Relaxed crystal structures

ScZrSe2 (R-3m), no spin, relaxed in r2SCAN:
{"group": "R-3m", "cell": {"a": 3.84, "c": 19.16}, "sites": [["Sc", "3a", 0, 0, 0], ["Zr", "3b", 0, 0, 0.5], ["Se", "6c", 0, 0, 0.2522]]}

ScZrS2 (R-3m), no spin, relaxed in r2SCAN:
{"group": "R-3m", "cell": {"a": 3.672, "c": 18.224}, "sites": [["Sc", "3a", 0, 0, 0], ["Zr", "3b", 0, 0, 0.5], ["S", "6c", 0, 0, 0.2523]]}

ScZrO2 (R-3m), no spin, relaxed in r2SCAN:
{"group": "R-3m", "cell": {"a": 3.121, "c": 16.456}, "sites": [["Sc", "3a", 0, 0, 0], ["Zr", "3b", 0, 0, 0.5], ["O", "6c", 0, 0, 0.2623]]}

ScF (Fm-3m), no spin, relaxed in r2SCAN:
{"group": "Fm-3m", "cell": {"a": 4.769}, "sites": [["Sc", "4a", 0, 0, 0], ["F", "4b", 0.5, 0.5, 0.5]]}

Sc3ZrON3 (I-43m), no spin, relaxed in r2SCAN:
{"group": "I-43m", "cell": {"a": 9.012}, "sites": [["Sc", "24g", 0.1259, 0.1259, 0.3806], ["Zr", "8c", 0.3733, 0.3733, 0.3733], ["N", "24g", 0.1243, 0.1243, 0.6282], ["O", "8c", 0.1335, 0.1335, 0.1335]]}

ScCl (Fm-3m), no spin, relaxed in r2SCAN:
{"group": "Fm-3m", "cell": {"a": 5.216}, "sites": [["Sc", "4a", 0, 0, 0], ["Cl", "4b", 0.5, 0.5, 0.5]]}

Sc3ZrN3 (I-43m), relaxed in revTPSS:
{"group": "I-43m", "cell": {"a": 9.066}, "sites": [["Sc", "24g", 0.1255, 0.1255, 0.3852], ["Zr", "8c", 0.3694, 0.3694, 0.3694], ["N", "24g", 0.1251, 0.1251, 0.6273]]}
